Relaxed structures: Fm-3m LiF(100) on R-3m Al4C3(0001)

6 cells of LiF(100) on 5 of Al4C3(0001), with [01-1] along [10-10]; the film is strained by +2.8% and −1.0% in the plane and −0.4% along its normal. The learned potential PET-MAD placed the film on the substrate, for up to three pairs of terminations. DFT then relaxed up to 6 Å on each side of the interface, with the rest of the substrate held and the rest of the film rigid, and the same atoms of each slab alone.

The interface (60 Al, 45 C, 54 F and 54 Li atoms), relaxed in r2SCAN+rVV10:
213
Lattice="0 5.7685 0 -8.3261 -2.8842 0 0 0 56" pbc="T T F"
Al -4.997 -0.966 7.388
Al -6.662 1.918 7.388
Al -3.332 1.918 7.388
Al -0.002 1.918 7.388
Al -1.667 4.802 7.388
C -6.663 -0.005 7.625
C -3.332 -0.005 7.625
C -4.997 2.879 7.625
C -1.667 2.879 7.625
C -0.002 5.763 7.625
Al -6.659 -0.004 9.567
Al -3.329 -0.004 9.567
Al -8.324 2.881 9.567
Al -4.994 2.881 9.567
Al -1.663 2.881 9.567
C -4.996 -0.965 10.574
C -6.661 1.92 10.574
C -3.33 1.919 10.574
C 0 1.919 10.574
C -1.665 4.804 10.574
Al -6.66 -1.928 11.555
Al -8.325 0.957 11.555
Al -4.994 0.957 11.555
Al -1.664 0.957 11.555
Al -3.329 3.841 11.555
C -6.661 -1.923 13.464
C -4.996 0.961 13.464
C -1.665 0.961 13.464
C -3.33 3.846 13.464
C 0 3.846 13.464
Al -4.996 -0.961 13.802
Al -6.661 1.923 13.802
Al -3.33 1.923 13.802
Al 0 1.923 13.802
Al -1.665 4.807 13.802
Al -6.661 -1.923 15.62
Al -4.996 0.961 15.62
Al -1.665 0.961 15.62
Al -3.33 3.846 15.62
Al 0 3.846 15.62
C -4.996 -0.961 15.957
C -6.661 1.923 15.957
C -3.33 1.923 15.957
C 0 1.923 15.957
C -1.665 4.807 15.957
Al -4.996 -0.961 17.869
Al -6.661 1.923 17.869
Al -3.33 1.923 17.869
Al 0 1.923 17.869
Al -1.665 4.807 17.869
C -6.661 -1.923 18.86
C -4.996 0.961 18.86
C -1.665 0.961 18.86
C -3.33 3.846 18.86
C 0 3.846 18.86
Al -6.661 0 19.852
Al -3.33 0 19.852
Al 0 0 19.852
Al -4.996 2.884 19.852
Al -1.665 2.884 19.852
C -6.661 0 21.764
C -3.33 0 21.764
C 0 0 21.764
C -4.996 2.884 21.764
C -1.665 2.884 21.764
Al -6.661 -1.923 22.101
Al -4.996 0.961 22.101
Al -1.665 0.961 22.101
Al -3.33 3.846 22.101
Al 0 3.846 22.101
Al -6.661 0 23.919
Al -3.33 0 23.919
Al 0 0 23.919
Al -4.996 2.884 23.919
Al -1.665 2.884 23.919
C -6.661 -1.923 24.257
C -4.996 0.961 24.257
C -1.665 0.961 24.257
C -3.33 3.846 24.257
C 0 3.846 24.257
Al -6.671 -1.921 26.167
Al -8.314 0.958 26.171
Al -4.996 0.963 26.173
Al -1.678 0.959 26.171
Al -3.32 3.847 26.167
C -4.996 2.882 27.142
C -6.668 -0.001 27.174
C -3.324 -0.001 27.173
C -8.32 2.884 27.155
C -1.672 2.884 27.157
Al -4.996 -0.991 28.14
Al -0.043 1.911 28.163
Al -6.642 1.953 28.172
Al -3.352 1.952 28.172
Al -1.623 4.796 28.164
C -4.996 -0.954 30.066
C -6.642 1.933 30.106
C -3.353 1.933 30.106
C -0.033 1.935 30.099
C -1.634 4.819 30.1
Al -6.676 0.012 30.211
Al -3.316 0.012 30.213
Al -8.29 -2.862 30.381
Al -1.704 2.906 30.378
Al -4.998 2.914 30.459
F -5.003 3.055 32.513
Li -6.452 1.608 32.64
Li -3.557 1.61 32.642
F -7.875 -2.723 32.656
F -2.135 3.045 32.661
Li -6.359 -1.182 32.812
Li -3.657 -1.18 32.811
Li -0.753 1.657 32.758
Li -0.934 4.541 32.754
F -7.727 0.196 32.868
F -5.007 0.226 32.886
F -2.287 0.194 32.866
F -6.382 -1.298 34.745
F -3.632 4.471 34.745
Li -7.776 0.215 34.758
Li -5.009 0.239 34.757
Li -2.241 0.213 34.758
F -0.83 1.632 34.769
F -6.396 1.681 34.764
F -3.617 1.68 34.764
Li -7.795 3.061 34.777
Li -5.006 3.052 34.806
Li -2.219 3.062 34.776
F -0.857 4.518 34.769
Li -6.395 -1.251 36.743
Li -3.621 -1.251 36.743
F -7.774 0.193 36.744
F -5.007 0.194 36.736
F -2.241 0.193 36.744
Li -0.84 1.635 36.746
Li -0.85 4.519 36.746
F -7.787 -2.691 36.751
Li -6.4 1.638 36.752
Li -3.616 1.637 36.752
F -5.007 3.078 36.762
F -2.227 3.077 36.751
Li -7.783 -2.691 38.727
F -6.396 -1.249 38.727
F -3.62 -1.249 38.727
Li -7.783 0.193 38.727
Li -5.008 0.193 38.727
Li -2.233 0.193 38.727
F -6.396 1.635 38.727
F -3.62 1.635 38.727
F -0.845 1.635 38.727
Li -5.008 3.077 38.727
Li -2.233 3.077 38.727
F -0.845 4.519 38.727
F -7.783 -2.691 40.702
Li -6.396 -1.249 40.702
Li -3.62 -1.249 40.702
F -7.783 0.193 40.702
F -5.008 0.193 40.702
F -2.233 0.193 40.702
Li -6.396 1.635 40.702
Li -3.62 1.635 40.702
Li -0.845 1.635 40.702
F -5.008 3.077 40.702
F -2.233 3.077 40.702
Li -0.845 4.519 40.702
Li -7.783 -2.691 42.677
F -6.396 -1.249 42.677
F -3.62 -1.249 42.677
Li -7.783 0.193 42.677
Li -5.008 0.193 42.677
Li -2.233 0.193 42.677
F -6.396 1.635 42.677
F -3.62 1.635 42.677
F -0.845 1.635 42.677
Li -5.008 3.077 42.677
Li -2.233 3.077 42.677
F -0.845 4.519 42.677
F -7.783 -2.691 44.653
Li -6.396 -1.249 44.653
Li -3.62 -1.249 44.653
F -7.783 0.193 44.653
F -5.008 0.193 44.653
F -2.233 0.193 44.653
Li -6.396 1.635 44.653
Li -3.62 1.635 44.653
Li -0.845 1.635 44.653
F -5.008 3.077 44.653
F -2.233 3.077 44.653
Li -0.845 4.519 44.653
Li -7.778 -2.689 46.642
F -6.393 -1.25 46.631
F -3.618 -1.25 46.631
Li -7.778 0.195 46.642
Li -5.003 0.195 46.642
Li -2.228 0.195 46.642
F -6.393 1.634 46.631
F -3.618 1.634 46.631
F -0.842 1.634 46.631
Li -5.003 3.079 46.642
Li -2.228 3.079 46.642
F -0.842 4.518 46.631
F -7.779 -2.692 48.648
Li -6.394 -1.251 48.567
Li -3.618 -1.251 48.567
F -7.779 0.192 48.648
F -5.003 0.192 48.648
F -2.228 0.192 48.648
Li -6.394 1.633 48.567
Li -3.618 1.633 48.567
Li -0.843 1.633 48.567
F -5.003 3.076 48.648
F -2.228 3.077 48.648
Li -0.843 4.518 48.567

The strained slab of Fm-3m LiF(100) alone (54 F and 54 Li atoms), relaxed in r2SCAN+rVV10:
108
Lattice="0 5.7685 0 -8.3261 -2.8842 0 0 0 30.24" pbc="T T F"
Li -6.392 -1.26 7.249
F -7.779 0.183 7.189
F -5.003 0.183 7.19
F -2.228 0.185 7.189
Li -6.394 1.623 7.25
Li -3.617 1.626 7.249
Li -0.841 1.623 7.249
F -7.779 3.068 7.189
F -5.003 3.068 7.19
F -2.228 3.069 7.189
Li -3.618 4.51 7.25
Li -0.843 4.508 7.247
F -6.392 -1.259 9.191
Li -7.781 0.183 9.179
Li -5.005 0.183 9.179
Li -2.231 0.184 9.18
F -6.392 1.625 9.191
F -3.616 1.626 9.191
F -0.841 1.627 9.191
Li -7.781 3.067 9.179
Li -5.005 3.066 9.178
Li -2.23 3.068 9.179
F -3.616 4.511 9.191
F -0.841 4.511 9.191
Li -6.394 -1.259 11.168
F -7.78 0.184 11.168
F -5.005 0.184 11.167
F -2.229 0.185 11.168
Li -6.395 1.626 11.168
Li -3.618 1.626 11.169
Li -0.843 1.628 11.168
F -7.78 3.068 11.168
F -5.005 3.068 11.168
F -2.23 3.069 11.168
Li -3.619 4.509 11.168
Li -0.844 4.512 11.168
F -6.394 -1.257 13.147
Li -7.781 0.185 13.147
Li -5.006 0.185 13.147
Li -2.231 0.185 13.147
F -6.394 1.627 13.147
F -3.618 1.627 13.147
F -0.843 1.627 13.147
Li -7.781 3.069 13.147
Li -5.006 3.069 13.147
Li -2.231 3.069 13.147
F -3.618 4.511 13.147
F -0.843 4.511 13.147
Li -6.394 -1.257 15.122
F -7.781 0.185 15.122
F -5.006 0.185 15.122
F -2.231 0.185 15.122
Li -6.394 1.627 15.122
Li -3.618 1.627 15.122
Li -0.843 1.627 15.122
F -7.781 3.069 15.122
F -5.006 3.069 15.122
F -2.231 3.069 15.122
Li -3.618 4.511 15.122
Li -0.843 4.511 15.122
F -6.394 -1.257 17.097
Li -7.781 0.185 17.097
Li -5.006 0.185 17.097
Li -2.231 0.185 17.097
F -6.394 1.627 17.097
F -3.618 1.627 17.097
F -0.843 1.627 17.097
Li -7.781 3.069 17.097
Li -5.006 3.069 17.097
Li -2.231 3.069 17.097
F -3.618 4.511 17.097
F -0.843 4.511 17.097
Li -6.394 -1.257 19.073
F -7.781 0.185 19.073
F -5.006 0.185 19.073
F -2.231 0.185 19.073
Li -6.394 1.627 19.073
Li -3.618 1.627 19.073
Li -0.843 1.627 19.073
F -7.781 3.069 19.073
F -5.006 3.069 19.073
F -2.231 3.069 19.073
Li -3.618 4.511 19.073
Li -0.843 4.511 19.073
F -6.391 -1.258 21.051
Li -7.776 0.187 21.062
Li -5.001 0.187 21.062
Li -2.225 0.187 21.062
F -6.391 1.626 21.051
F -3.615 1.626 21.051
F -0.84 1.626 21.051
Li -7.776 3.071 21.062
Li -5.001 3.072 21.062
Li -2.225 3.072 21.062
F -3.615 4.511 21.051
F -0.84 4.511 21.051
Li -6.392 -1.259 22.987
Li -6.392 1.625 22.987
Li -3.616 1.625 22.987
Li -0.841 1.626 22.987
Li -3.616 4.51 22.987
Li -0.841 4.51 22.987
F -7.777 0.185 23.068
F -5.001 0.184 23.068
F -2.226 0.185 23.068
F -7.777 3.069 23.068
F -5.001 3.069 23.068
F -2.226 3.069 23.068
